Relaxed crystal structures

NaAlMoO4F2 (P21/c), relaxed in r2SCAN:
{"group": "P2_1/c", "cell": {"a": 5.513, "b": 12.262, "c": 6.99, "beta": 100.46}, "sites": [["Na", "4e", -0.0899, 0.7819, 0.7282], ["Al", "2a", 0, 0, 0], ["Al", "2c", 0, 0, 0.5], ["Mo", "4e", 0.4198, 0.8837, 0.3311], ["O", "4e", 0.1491, 0.8683, 0.4404], ["O", "4e", 0.3266, 0.9692, 0.1298], ["O", "4e", 0.6997, 0.9289, 0.4919], ["O", "4e", 0.4883, 0.7592, 0.2438], ["F", "4e", 0.9176, 0.0356, 0.2392], ["F", "4e", 0.9211, 0.8612, 0.0253]]}

NaAlVO4F (C2/c), relaxed in r2SCAN:
{"group": "C2/c", "cell": {"a": 6.647, "b": 8.618, "c": 7.052, "beta": 114.7}, "sites": [["Na", "4e", 0, 0.3265, 0.25], ["Al", "4a", 0, 0, 0], ["V", "4e", 0, 0.6827, 0.25], ["O", "8f", 0.0944, 0.2013, 0.6073], ["O", "8f", 0.2049, 0.4372, 0.9094], ["F", "4e", 0, 0.0643, 0.25]]}

NaAl(TeO3)F2 (P21/c), relaxed in r2SCAN:
{"group": "P2_1/c", "cell": {"a": 5.443, "b": 12.041, "c": 7.029, "beta": 103.31}, "sites": [["Na", "4e", 0.9216, 0.7882, 0.7318], ["Al", "2a", 0, 0, 0], ["Al", "2c", 0, 0, 0.5], ["Te", "4e", 0.4228, 0.8658, 0.299], ["O", "4e", 0.1796, 0.8707, 0.4495], ["O", "4e", 0.3301, 0.9883, 0.142], ["O", "4e", 0.7138, 0.9099, 0.4798], ["F", "4e", 0.9081, 0.0365, 0.2346], ["F", "4e", 0.9407, 0.8536, 0.0331]]}
